Relaxed surfaces of BiCdClO2 (P4mm)

Miller indices refer to the conventional cell with roughly a = 4.0 Å, c = 6.4 Å. A slab's termination, or an adsorbate's site, needn't be the most stable one. Unless it was free, the lattice is the bulk crystal's, which may come from another functional.

A (101) slab (5 Bi, 5 Cd, 5 Cl and 10 O atoms), relaxed in r2SCAN+rVV10 with the first 10 atoms held:
25
Lattice="3.9581 0 0 0 7.5078 0 0 0 29.7678" pbc="T T F"
Cd 1.979 0.492 11.895
O 0 1.384 12.448
Cl 1.979 3.816 13.957
O 1.979 0.34 14.129
Bi 0 1.248 14.692
Cd 1.979 5.914 15.258
O 0 6.805 15.811
Cl 1.979 1.729 17.32
O 1.979 5.761 17.493
Bi 0 6.669 18.056
O 1.979 4.576 7.386
Cl 1.979 0.391 7.489
Bi 0 5.381 8.029
Cd 1.979 2.605 8.468
O 0 3.54 9.12
Cl 1.979 5.889 10.612
O 1.979 2.438 10.76
Bi 0 3.332 11.349
Cd 1.979 3.83 18.587
O 0 4.705 19.169
Cl 1.979 7.083 20.714
O 1.979 3.723 20.806
Bi 0 4.49 21.392
Cd 1.979 1.757 21.872
O 0 2.508 22.251

A (100) slab (8 Bi, 8 Cd, 8 Cl and 16 O atoms), relaxed in r2SCAN+rVV10:
40
Lattice="3.9581 0 0 0 12.7594 0 0 0 30.2926" pbc="T T F"
Cl 1.979 1.59 7.128
Cd 1.979 3.978 7.612
O 0 4.868 7.674
O 1.979 11.679 9.009
Bi 0 12.734 9.099
Bi 0 6.235 9.281
O 1.979 5.31 9.456
Cl 1.979 1.838 10.935
Cd 1.979 10.712 11.021
O 0 11.813 11.041
Cd 1.979 4.278 11.417
O 0 5.331 11.374
Cl 1.979 8.278 11.379
O 1.979 11.795 13.007
Bi 0 0.109 13.052
O 1.979 5.402 13.334
Bi 0 6.467 13.277
Cl 1.979 1.913 14.961
Cd 1.979 10.739 14.975
O 0 11.793 14.984
Cd 1.979 4.36 15.317
O 0 5.413 15.308
Cl 1.979 8.293 15.331
Bi 0 0.087 17.015
O 1.979 11.781 16.959
Bi 0 6.488 17.24
O 1.979 5.415 17.286
Cl 1.979 1.898 18.914
Cd 1.979 10.657 18.875
O 0 11.711 18.919
Cd 1.979 4.332 19.271
O 0 5.434 19.251
Cl 1.979 8.218 19.358
O 1.979 11.69 20.837
Bi 0 12.615 21.011
Bi 0 6.355 21.194
O 1.979 5.3 21.283
O 0 11.247 22.619
Cd 1.979 10.357 22.68
Cl 1.979 7.969 23.164

A (001) slab (4 Bi, 4 Cd, 4 Cl and 8 O atoms), relaxed in r2SCAN+rVV10 with the first 4 atoms held:
20
Lattice="5.5977 0 0 0 5.5977 0 0 0 27.2194" pbc="T T F"
Bi 0 0 11.815
Bi 2.799 2.799 11.815
Cl 2.799 0 13.61
Cl 0 2.799 13.61
Cl 2.799 0 7.266
Cd 2.799 0 9.604
Cd 0 2.799 9.789
O 1.402 1.397 10.754
O 4.196 1.397 10.754
O 1.402 4.2 10.754
O 4.196 4.2 10.754
Cd 2.799 0 16.043
Cd 0 2.799 16.102
O 1.413 1.385 17.128
O 4.184 1.385 17.128
O 1.413 4.212 17.128
O 4.184 4.212 17.128
Bi 0 0 18.197
Bi 2.799 2.799 18.197
Cl 0 2.799 19.798

A (103) slab (6 Bi, 6 Cd, 6 Cl and 12 O atoms), relaxed in r2SCAN+rVV10 with the first 10 atoms held:
30
Lattice="3.9581 0 0 0 13.4797 0 0 0 25.0555" pbc="T T F"
Cl 1.979 5.612 10.977
Cd 1.979 10.267 11.278
O 1.979 12.507 11.265
O 0 10.764 12.202
Bi 0 13.012 12.206
Cl 1.979 2.125 12.85
O 1.979 9.02 13.138
Cd 1.979 6.78 13.151
O 0 7.277 14.075
Bi 0 9.526 14.079
Cl 1.979 1.122 6.965
O 1.979 5.784 7.451
Cd 1.979 3.542 7.695
Bi 0 6.281 8.39
O 0 4.18 8.611
Cl 1.979 8.846 9.267
Cd 1.979 0.408 9.421
O 1.979 2.631 9.736
O 0 0.807 10.382
Bi 0 3.056 10.596
Cl 1.979 12.057 14.733
Cd 1.979 3.338 15.035
O 1.979 5.546 15.024
Bi 0 6.196 15.929
O 0 3.752 16.016
Cl 1.979 8.405 16.558
Cd 1.979 13.351 16.821
O 1.979 2.131 16.938
O 0 0.371 17.513
Bi 0 2.481 17.778
